Relaxed structures: Fm-3m Pt(111) on P4/nmm InBi(001)

14 cells of Pt(111) on 4 of InBi(001), with [1-21] along [100]; the film is strained by +1.0% and −0.1% in the plane and −0.5% along its normal. The learned potential PET-MAD placed the film on the substrate, for up to three pairs of terminations. DFT then relaxed up to 6 Å on each side of the interface, with the rest of the substrate held and the rest of the film rigid, and the same atoms of each slab alone.

The interface (Bi24In24Pt84), relaxed in r2SCAN+rVV10:
132
Lattice="4.8673 0 0 0 19.4693 0 0 0 40.96" pbc="T T F"
Bi 0.013 2.441 6.762
Bi 0.013 7.308 6.762
Bi 0.013 12.176 6.762
Bi 0.013 17.043 6.762
In 2.447 2.437 8.549
In 2.447 7.305 8.549
In 2.447 12.172 8.549
In 2.447 17.039 8.549
In 0.002 0.005 8.552
In 0.002 4.872 8.552
In 0.002 9.74 8.552
In 0.002 14.607 8.552
Bi 2.433 0.004 10.434
Bi 2.433 4.871 10.434
Bi 2.433 9.739 10.434
Bi 2.433 14.606 10.434
Bi 0 2.434 11.758
Bi 0 7.301 11.758
Bi 0 12.168 11.758
Bi 0 17.036 11.758
In 0 0 13.655
In 2.434 2.434 13.655
In 0 4.867 13.655
In 2.434 7.301 13.655
In 0 9.735 13.655
In 2.434 12.168 13.655
In 0 14.602 13.655
In 2.434 17.036 13.655
Bi 2.434 0 15.552
Bi 2.434 4.867 15.552
Bi 2.434 9.735 15.552
Bi 2.434 14.602 15.552
Bi 0.195 7.185 16.735
Bi 0.196 17.139 16.737
Bi 4.629 12.166 16.874
Bi 1.206 2.434 17.846
In 2.637 7.44 18.482
In 2.638 16.916 18.487
In 4.063 0.284 18.575
In 4.072 4.593 18.581
In 0.248 9.713 18.663
In 0.249 14.621 18.664
In 2.3 12.173 18.933
In 2.17 2.442 20.655
Bi 1.637 5.54 20.699
Bi 2.72 9.588 20.715
Bi 2.723 14.764 20.714
Bi 1.627 18.812 20.7
Pt 1.062 1.046 22.814
Pt 1.062 3.834 22.814
Pt 3.508 5.266 22.799
Pt 3.507 19.083 22.798
Pt 3.569 2.44 22.865
Pt 3.53 8.038 22.924
Pt 1.076 9.433 22.919
Pt 1.125 12.174 22.933
Pt 1.077 14.914 22.918
Pt 3.531 16.311 22.924
Pt 1.04 6.719 22.972
Pt 3.573 10.835 22.97
Pt 3.573 13.514 22.969
Pt 1.04 17.628 22.973
Pt 2.711 1.052 25.144
Pt 0.303 2.439 25.134
Pt 2.71 3.826 25.144
Pt 0.249 5.202 25.153
Pt 2.703 6.595 25.191
Pt 0.264 8.007 25.23
Pt 2.704 9.385 25.235
Pt 0.284 10.779 25.237
Pt 2.712 12.174 25.244
Pt 0.283 13.569 25.237
Pt 2.704 14.962 25.235
Pt 0.264 16.34 25.23
Pt 2.703 17.752 25.191
Pt 0.249 19.146 25.152
Pt 4.326 1.06 27.415
Pt 1.894 2.439 27.422
Pt 4.326 3.818 27.415
Pt 1.888 5.198 27.424
Pt 4.324 6.585 27.438
Pt 4.324 17.762 27.438
Pt 1.888 19.149 27.424
Pt 1.894 7.979 27.451
Pt 4.33 9.383 27.464
Pt 1.9 10.775 27.461
Pt 4.335 12.174 27.457
Pt 1.9 13.572 27.461
Pt 4.33 14.964 27.464
Pt 1.894 16.368 27.451
Pt 1.084 1.048 29.667
Pt 3.518 2.439 29.667
Pt 1.084 3.829 29.667
Pt 3.518 5.22 29.667
Pt 1.084 6.611 29.667
Pt 3.518 8.002 29.667
Pt 1.084 9.392 29.667
Pt 3.518 10.783 29.667
Pt 1.084 12.174 29.667
Pt 3.518 13.564 29.667
Pt 1.084 14.955 29.667
Pt 3.518 16.346 29.667
Pt 1.084 17.736 29.667
Pt 3.518 19.127 29.667
Pt 2.704 1.048 31.904
Pt 0.27 2.439 31.904
Pt 2.704 3.829 31.904
Pt 0.27 5.22 31.904
Pt 2.704 6.611 31.904
Pt 0.27 8.002 31.904
Pt 2.704 9.392 31.904
Pt 0.27 10.783 31.904
Pt 2.704 12.174 31.904
Pt 0.27 13.564 31.904
Pt 2.704 14.955 31.904
Pt 0.27 16.346 31.904
Pt 2.704 17.736 31.904
Pt 0.27 19.127 31.904
Pt 4.323 1.051 34.18
Pt 1.889 2.442 34.18
Pt 4.323 3.832 34.18
Pt 1.889 5.223 34.18
Pt 4.323 6.614 34.18
Pt 1.889 8.004 34.18
Pt 4.323 9.395 34.18
Pt 1.889 10.786 34.18
Pt 4.323 12.176 34.18
Pt 1.889 13.567 34.18
Pt 4.323 14.958 34.18
Pt 1.889 16.348 34.18
Pt 4.323 17.739 34.18
Pt 1.889 19.13 34.18

The strained slab of Fm-3m Pt(111) alone (Pt84), relaxed in r2SCAN+rVV10:
84
Lattice="4.8673 0 0 0 19.4693 0 0 0 25.6" pbc="T T F"
Pt 1.131 1.053 7.199
Pt 3.564 2.443 7.2
Pt 1.131 3.834 7.201
Pt 3.565 5.225 7.201
Pt 1.131 6.615 7.2
Pt 3.565 8.006 7.2
Pt 1.131 9.397 7.2
Pt 3.565 10.787 7.2
Pt 1.131 12.178 7.2
Pt 3.565 13.569 7.2
Pt 1.131 14.959 7.2
Pt 3.565 16.35 7.201
Pt 1.131 17.741 7.2
Pt 3.565 19.132 7.2
Pt 2.74 1.046 9.469
Pt 0.308 2.436 9.47
Pt 2.743 3.827 9.47
Pt 0.31 5.218 9.47
Pt 2.743 6.609 9.47
Pt 0.308 7.999 9.47
Pt 2.742 9.39 9.47
Pt 0.309 10.781 9.47
Pt 2.742 12.171 9.47
Pt 0.308 13.562 9.47
Pt 2.743 14.953 9.47
Pt 0.31 16.343 9.47
Pt 2.743 17.734 9.47
Pt 0.308 19.125 9.47
Pt 4.369 1.04 11.698
Pt 1.935 2.431 11.698
Pt 4.369 3.822 11.698
Pt 1.936 5.213 11.698
Pt 4.37 6.603 11.698
Pt 1.936 7.994 11.698
Pt 4.369 9.385 11.698
Pt 1.935 10.775 11.698
Pt 4.369 12.166 11.698
Pt 1.936 13.557 11.698
Pt 4.37 14.947 11.698
Pt 1.937 16.338 11.698
Pt 4.37 17.728 11.698
Pt 1.935 19.119 11.698
Pt 1.124 1.038 13.919
Pt 3.557 2.429 13.919
Pt 1.124 3.82 13.919
Pt 3.557 5.21 13.919
Pt 1.124 6.601 13.919
Pt 3.557 7.992 13.919
Pt 1.124 9.382 13.919
Pt 3.557 10.773 13.919
Pt 1.124 12.164 13.919
Pt 3.557 13.554 13.919
Pt 1.124 14.945 13.919
Pt 3.557 16.335 13.919
Pt 1.124 17.726 13.919
Pt 3.557 19.117 13.919
Pt 2.743 1.038 16.155
Pt 0.31 2.429 16.155
Pt 2.743 3.82 16.155
Pt 0.31 5.21 16.155
Pt 2.743 6.601 16.155
Pt 0.31 7.992 16.155
Pt 2.743 9.382 16.155
Pt 0.31 10.773 16.155
Pt 2.743 12.164 16.155
Pt 0.31 13.554 16.155
Pt 2.743 14.945 16.155
Pt 0.31 16.335 16.155
Pt 2.743 17.726 16.155
Pt 0.31 19.117 16.155
Pt 4.362 1.041 18.431
Pt 1.929 2.432 18.431
Pt 4.362 3.822 18.431
Pt 1.929 5.213 18.431
Pt 4.362 6.604 18.431
Pt 1.929 7.994 18.431
Pt 4.362 9.385 18.431
Pt 1.929 10.776 18.431
Pt 4.362 12.166 18.431
Pt 1.929 13.557 18.431
Pt 4.362 14.948 18.431
Pt 1.929 16.338 18.431
Pt 4.362 17.729 18.431
Pt 1.929 19.12 18.431
